Relaxed structures: Cmcm ZrGe2(010) on Pnnm InS(010)

5 cells of ZrGe2(010) on 4 of InS(010), with [100] along [001]; the film is strained by +3.8% and −4.6% in the plane and +0.5% along its normal. The learned potential PET-MAD placed the film on the substrate, for up to three pairs of terminations. DFT then relaxed up to 6 Å on each side of the interface, with the rest of the substrate held and the rest of the film rigid, and the same atoms of each slab alone.

The strained slab of Cmcm ZrGe2(010) alone (40 Ge and 20 Zr atoms), relaxed in r2SCAN+rVV10:
60
Lattice="3.9544 0 0 0 17.9507 0 0 0 25.92" pbc="T T F"
Ge 0.015 2.213 6.502
Ge 0.015 5.803 6.502
Ge 0.015 9.393 6.502
Ge 0.015 12.983 6.502
Ge 0.015 16.573 6.502
Zr 1.992 0.418 6.615
Zr 1.992 4.008 6.615
Zr 1.992 7.598 6.615
Zr 1.992 11.188 6.615
Zr 1.992 14.778 6.615
Ge 0.016 0.418 8.65
Ge 0.016 4.008 8.651
Ge 0.016 7.598 8.651
Ge 0.016 11.188 8.65
Ge 0.016 14.779 8.65
Zr 1.993 2.213 9.536
Zr 1.993 5.803 9.536
Zr 1.993 9.394 9.536
Zr 1.993 12.984 9.536
Zr 1.993 16.574 9.536
Ge 1.991 0.418 11.727
Ge 0.017 2.214 11.683
Ge 1.991 4.008 11.727
Ge 0.017 5.804 11.683
Ge 1.991 7.598 11.727
Ge 0.017 9.394 11.683
Ge 1.991 11.189 11.727
Ge 0.017 12.984 11.683
Ge 1.991 14.779 11.727
Ge 0.017 16.574 11.683
Zr 0.015 0.419 13.892
Zr 0.015 4.009 13.892
Zr 0.015 7.599 13.892
Zr 0.015 11.189 13.892
Zr 0.015 14.78 13.892
Ge 1.993 2.215 14.611
Ge 1.993 5.805 14.611
Ge 1.993 9.395 14.611
Ge 1.993 12.985 14.611
Ge 1.993 16.576 14.611
Ge 1.987 0.421 16.479
Ge 1.987 4.011 16.479
Ge 1.987 7.601 16.479
Ge 1.987 11.191 16.479
Ge 1.987 14.781 16.479
Zr 0.01 2.215 16.968
Zr 0.01 5.805 16.968
Zr 0.01 9.396 16.968
Zr 0.01 12.986 16.968
Zr 0.01 16.576 16.968
Ge 1.99 2.217 19.244
Ge 1.99 5.807 19.244
Ge 1.99 9.397 19.244
Ge 1.99 12.987 19.244
Ge 1.99 16.577 19.244
Ge 0.015 0.425 19.32
Ge 0.015 4.015 19.32
Ge 0.015 7.605 19.32
Ge 0.015 11.195 19.32
Ge 0.015 14.785 19.32

The interface (40 Ge, 40 In, 40 S and 20 Zr atoms), relaxed in r2SCAN+rVV10:
140
Lattice="3.9544 0 0 0 17.9507 0 0 0 53.76" pbc="T T F"
S 1.962 1.839 6.543
S 1.962 6.327 6.543
S 1.962 10.815 6.543
S 1.962 15.303 6.543
In 3.935 0.785 7.527
In 3.935 5.273 7.527
In 3.935 9.761 7.527
In 3.935 14.248 7.527
In 0.001 3.924 9.954
In 0.001 8.412 9.954
In 0.001 12.9 9.954
In 0.001 17.387 9.954
S 1.977 2.329 10.29
S 1.977 6.816 10.29
S 1.977 11.304 10.29
S 1.977 15.792 10.29
S 0 0.085 12.386
S 0 4.572 12.386
S 0 9.06 12.386
S 0 13.548 12.386
In 1.977 1.684 12.747
In 1.977 6.171 12.747
In 1.977 10.659 12.747
In 1.977 15.147 12.747
In 1.977 2.804 15.297
In 1.977 7.292 15.297
In 1.977 11.779 15.297
In 1.977 16.267 15.297
S 0 4.403 15.658
S 0 8.891 15.658
S 0 13.378 15.658
S 0 17.866 15.658
S 1.977 2.159 17.736
S 1.977 6.647 17.736
S 1.977 11.135 17.736
S 1.977 15.622 17.736
In 0 0.56 18.097
In 0 5.048 18.097
In 0 9.535 18.097
In 0 14.023 18.097
In 0 3.928 20.647
In 0 8.415 20.647
In 0 12.903 20.647
In 0 17.391 20.647
S 1.977 2.328 21.008
S 1.977 6.816 21.008
S 1.977 11.304 21.008
S 1.977 15.791 21.008
S 0 0.085 23.086
S 0 4.572 23.086
S 0 9.06 23.086
S 0 13.548 23.086
In 1.977 1.684 23.447
In 1.977 6.171 23.447
In 1.977 10.659 23.447
In 1.977 15.147 23.447
In 1.977 2.804 25.997
In 1.977 7.292 25.997
In 1.977 11.779 25.997
In 1.977 16.267 25.997
S 0 4.403 26.358
S 0 8.891 26.358
S 0 13.378 26.358
S 0 17.866 26.358
S 1.985 2.201 28.444
S 1.92 6.67 28.444
S 1.972 11.143 28.474
S 2.015 15.637 28.46
In 0.018 0.589 28.761
In 3.896 5.045 28.757
In 0.002 9.542 28.783
In 0.029 13.997 28.864
In 3.555 8.328 31.272
In 3.71 4.217 31.38
In 3.879 0.074 31.49
In 0.687 13.202 31.595
S 1.555 6.711 31.92
S 1.91 16.341 31.926
S 1.693 2.555 31.953
S 1.866 10.735 32.005
Ge 2.912 12.001 33.677
Ge 2.925 15.511 33.896
Ge 3.082 1.219 33.977
Ge 3.123 4.864 33.991
Ge 3.07 8.49 34.148
Zr 1.166 3.019 34.61
Zr 1.16 6.661 34.623
Zr 1.054 10.258 34.628
Zr 0.944 13.739 34.641
Zr 1.049 17.323 34.565
Ge 1.031 1.248 36.815
Ge 3.018 3.049 36.801
Ge 1.039 4.854 36.825
Ge 3.013 6.642 36.816
Ge 2.968 10.224 36.812
Ge 0.979 12.016 36.838
Ge 2.952 13.809 36.792
Ge 0.98 15.607 36.821
Ge 2.982 17.409 36.775
Ge 1.01 8.439 36.85
Zr 2.989 1.255 39.023
Zr 2.989 4.845 39.023
Zr 2.989 8.435 39.023
Zr 2.989 12.025 39.023
Zr 2.989 15.616 39.023
Ge 1.012 3.051 39.741
Ge 1.012 6.641 39.741
Ge 1.012 10.231 39.741
Ge 1.012 13.821 39.741
Ge 1.012 17.411 39.741
Ge 1.014 1.256 41.524
Ge 1.014 4.846 41.524
Ge 1.014 8.436 41.524
Ge 1.014 12.026 41.524
Ge 1.014 15.617 41.524
Zr 2.991 3.051 42.248
Zr 2.991 6.641 42.248
Zr 2.991 10.231 42.248
Zr 2.991 13.821 42.248
Zr 2.991 17.411 42.248
Ge 1.014 3.05 44.401
Ge 1.014 6.64 44.401
Ge 1.014 10.23 44.401
Ge 1.014 13.82 44.401
Ge 1.014 17.41 44.401
Ge 2.991 1.253 44.485
Ge 2.991 4.843 44.485
Ge 2.991 8.433 44.485
Ge 2.991 12.024 44.485
Ge 2.991 15.614 44.485
Zr 1.011 1.254 46.592
Zr 1.011 4.844 46.592
Zr 1.011 8.434 46.592
Zr 1.011 12.024 46.592
Zr 1.011 15.615 46.592
Ge 2.99 3.05 47.334
Ge 2.99 6.64 47.334
Ge 2.99 10.23 47.334
Ge 2.99 13.82 47.334
Ge 2.99 17.411 47.334

The strained slab of Cmcm ZrGe2(010) alone (40 Ge and 20 Zr atoms), relaxed in r2SCAN+rVV10:
60
Lattice="3.9544 0 0 0 17.9507 0 0 0 26.88" pbc="T T F"
Ge 3.011 1.399 6.876
Ge 3.011 4.989 6.879
Ge 3.011 8.58 6.877
Ge 3.011 12.169 6.877
Ge 3.011 15.759 6.879
Zr 1.034 3.193 7.514
Zr 1.034 6.785 7.513
Zr 1.033 10.374 7.514
Zr 1.033 13.963 7.513
Zr 1.034 17.555 7.514
Ge 1.035 1.399 9.726
Ge 3.012 3.194 9.674
Ge 1.035 4.989 9.727
Ge 3.012 6.784 9.674
Ge 1.035 8.579 9.727
Ge 3.012 10.374 9.674
Ge 1.035 12.168 9.727
Ge 3.012 13.964 9.674
Ge 1.035 15.759 9.727
Ge 3.012 17.554 9.674
Zr 3.011 1.399 11.89
Zr 3.011 4.989 11.89
Zr 3.011 8.579 11.89
Zr 3.011 12.169 11.89
Zr 3.011 15.759 11.89
Ge 1.034 3.194 12.609
Ge 1.034 6.785 12.609
Ge 1.034 10.375 12.609
Ge 1.034 13.965 12.609
Ge 1.034 17.555 12.609
Ge 1.036 1.4 14.392
Ge 1.036 4.99 14.392
Ge 1.036 8.58 14.392
Ge 1.036 12.17 14.392
Ge 1.036 15.76 14.392
Zr 3.012 3.194 15.116
Zr 3.012 6.784 15.116
Zr 3.012 10.374 15.116
Zr 3.012 13.965 15.116
Zr 3.012 17.555 15.116
Ge 1.035 3.193 17.268
Ge 1.035 6.784 17.268
Ge 1.035 10.374 17.268
Ge 1.035 13.964 17.268
Ge 1.035 17.554 17.268
Ge 3.013 1.397 17.353
Ge 3.013 4.987 17.353
Ge 3.013 8.577 17.353
Ge 3.013 12.167 17.353
Ge 3.013 15.757 17.353
Zr 1.033 1.398 19.459
Zr 1.033 4.988 19.459
Zr 1.033 8.578 19.459
Zr 1.033 12.168 19.459
Zr 1.033 15.758 19.459
Ge 3.012 3.194 20.201
Ge 3.012 6.784 20.201
Ge 3.012 10.374 20.201
Ge 3.012 13.964 20.201
Ge 3.012 17.554 20.201

The interface (40 Ge, 40 In, 40 S and 20 Zr atoms), relaxed in r2SCAN+rVV10:
140
Lattice="3.9544 0 0 0 17.9507 0 0 0 53.76" pbc="T T F"
S 1.962 1.839 6.814
S 1.962 6.327 6.814
S 1.962 10.815 6.814
S 1.962 15.303 6.814
In 3.935 0.785 7.798
In 3.935 5.273 7.798
In 3.935 9.761 7.798
In 3.935 14.248 7.798
In 0.001 3.924 10.225
In 0.001 8.412 10.225
In 0.001 12.9 10.225
In 0.001 17.387 10.225
S 1.977 2.329 10.56
S 1.977 6.816 10.56
S 1.977 11.304 10.56
S 1.977 15.792 10.56
S 0 0.085 12.657
S 0 4.572 12.657
S 0 9.06 12.657
S 0 13.548 12.657
In 1.977 1.684 13.018
In 1.977 6.171 13.018
In 1.977 10.659 13.018
In 1.977 15.147 13.018
In 1.977 2.804 15.568
In 1.977 7.292 15.568
In 1.977 11.779 15.568
In 1.977 16.267 15.568
S 0 4.403 15.928
S 0 8.891 15.928
S 0 13.378 15.928
S 0 17.866 15.928
S 1.977 2.159 18.007
S 1.977 6.647 18.007
S 1.977 11.135 18.007
S 1.977 15.622 18.007
In 0 0.56 18.368
In 0 5.048 18.368
In 0 9.535 18.368
In 0 14.023 18.368
In 0 3.928 20.918
In 0 8.415 20.918
In 0 12.903 20.918
In 0 17.391 20.918
S 1.977 2.328 21.278
S 1.977 6.816 21.278
S 1.977 11.304 21.278
S 1.977 15.791 21.278
S 0 0.085 23.357
S 0 4.572 23.357
S 0 9.06 23.357
S 0 13.548 23.357
In 1.977 1.684 23.717
In 1.977 6.171 23.717
In 1.977 10.659 23.717
In 1.977 15.147 23.717
In 1.977 2.804 26.268
In 1.977 7.292 26.268
In 1.977 11.779 26.268
In 1.977 16.267 26.268
S 0 4.403 26.628
S 0 8.891 26.628
S 0 13.378 26.628
S 0 17.866 26.628
S 2.133 6.681 28.725
S 1.884 11.186 28.692
S 1.904 15.624 28.713
S 2.004 2.064 28.75
In 3.854 9.586 29.023
In 3.876 13.987 29.031
In 0.027 0.431 29.116
In 0.184 5.08 29.088
In 1.041 4.103 31.624
In 3.565 13.084 31.601
In 3.53 8.917 31.656
In 3.899 17.3 31.758
S 1.585 11.312 31.95
S 3.101 2.396 31.98
S 1.632 15.253 31.985
S 1.576 7.272 32.087
Ge 1.378 0.578 34.138
Ge 1.22 11.359 34.216
Ge 1.293 15.04 34.239
Ge 3.315 2.292 34.273
Ge 1.379 4.288 34.285
Ge 1.166 7.662 34.313
Ge 3.411 9.57 34.255
Ge 3.44 13.25 34.256
Ge 3.356 5.913 34.443
Ge 3.372 16.811 34.358
Zr 1.51 13.174 36.337
Zr 1.423 2.432 36.395
Zr 1.502 9.565 36.354
Zr 1.449 16.795 36.457
Zr 1.449 5.98 36.57
Ge 3.413 0.638 37.131
Ge 3.449 7.801 37.148
Ge 3.481 11.379 37.136
Ge 3.459 14.971 37.144
Ge 3.414 4.186 37.154
Ge 3.434 2.41 38.927
Ge 3.434 6 38.927
Ge 3.434 9.59 38.927
Ge 3.434 13.18 38.927
Ge 3.434 16.771 38.927
Zr 1.457 0.615 39.651
Zr 1.457 4.205 39.651
Zr 1.457 7.795 39.651
Zr 1.457 11.385 39.651
Zr 1.457 14.975 39.651
Ge 3.434 0.614 41.816
Ge 3.434 4.204 41.816
Ge 3.434 7.794 41.816
Ge 3.434 11.384 41.816
Ge 3.434 14.974 41.816
Ge 1.454 2.408 41.86
Ge 1.454 5.998 41.86
Ge 1.454 9.588 41.86
Ge 1.454 13.179 41.86
Ge 1.454 16.769 41.86
Zr 3.433 2.409 43.988
Zr 3.433 5.999 43.988
Zr 3.433 9.589 43.988
Zr 3.433 13.18 43.988
Zr 3.433 16.77 43.988
Ge 1.453 0.614 44.824
Ge 1.453 4.205 44.824
Ge 1.453 7.795 44.824
Ge 1.453 11.385 44.824
Ge 1.453 14.975 44.824
Zr 3.428 0.61 46.831
Zr 3.428 4.2 46.831
Zr 3.428 7.79 46.831
Zr 3.428 11.38 46.831
Zr 3.428 14.971 46.831
Ge 1.451 2.405 46.941
Ge 1.451 5.995 46.941
Ge 1.451 9.585 46.941
Ge 1.451 13.175 46.941
Ge 1.451 16.765 46.941

The strained slab of Cmcm ZrGe2(010) alone (40 Ge and 20 Zr atoms), relaxed in r2SCAN+rVV10:
60
Lattice="3.9544 0 0 0 17.9507 0 0 0 25.92" pbc="T T F"
Ge 1.464 0.604 6.418
Ge 1.465 4.193 6.418
Ge 1.463 7.784 6.416
Ge 1.465 11.375 6.415
Ge 1.464 14.965 6.418
Ge 3.44 2.399 6.689
Ge 3.442 5.989 6.691
Ge 3.442 9.579 6.695
Ge 3.44 13.168 6.691
Ge 3.443 16.759 6.688
Zr 1.464 2.398 8.949
Zr 1.464 5.988 8.949
Zr 1.464 9.578 8.95
Zr 1.464 13.168 8.949
Zr 1.464 16.759 8.949
Ge 3.441 0.603 9.43
Ge 3.441 4.193 9.43
Ge 3.441 7.783 9.43
Ge 3.441 11.373 9.43
Ge 3.441 14.963 9.43
Ge 3.442 2.398 11.301
Ge 3.442 5.988 11.301
Ge 3.442 9.578 11.301
Ge 3.442 13.168 11.301
Ge 3.442 16.759 11.301
Zr 1.464 0.603 12.025
Zr 1.464 4.193 12.025
Zr 1.464 7.783 12.025
Zr 1.464 11.373 12.025
Zr 1.464 14.963 12.025
Ge 3.442 0.602 14.19
Ge 1.461 2.396 14.234
Ge 3.442 4.192 14.19
Ge 1.461 5.986 14.234
Ge 3.442 7.782 14.19
Ge 1.461 9.576 14.234
Ge 3.442 11.372 14.19
Ge 1.461 13.166 14.234
Ge 3.442 14.962 14.19
Ge 1.461 16.757 14.234
Zr 3.44 2.397 16.362
Zr 3.44 5.987 16.362
Zr 3.44 9.577 16.362
Zr 3.44 13.168 16.362
Zr 3.44 16.758 16.362
Ge 1.461 0.602 17.198
Ge 1.461 4.192 17.198
Ge 1.461 7.783 17.198
Ge 1.461 11.373 17.198
Ge 1.461 14.963 17.198
Zr 3.435 0.598 19.205
Zr 3.435 4.188 19.205
Zr 3.435 7.778 19.205
Zr 3.435 11.368 19.205
Zr 3.435 14.959 19.205
Ge 1.458 2.393 19.316
Ge 1.458 5.983 19.316
Ge 1.458 9.573 19.316
Ge 1.458 13.163 19.316
Ge 1.458 16.753 19.316
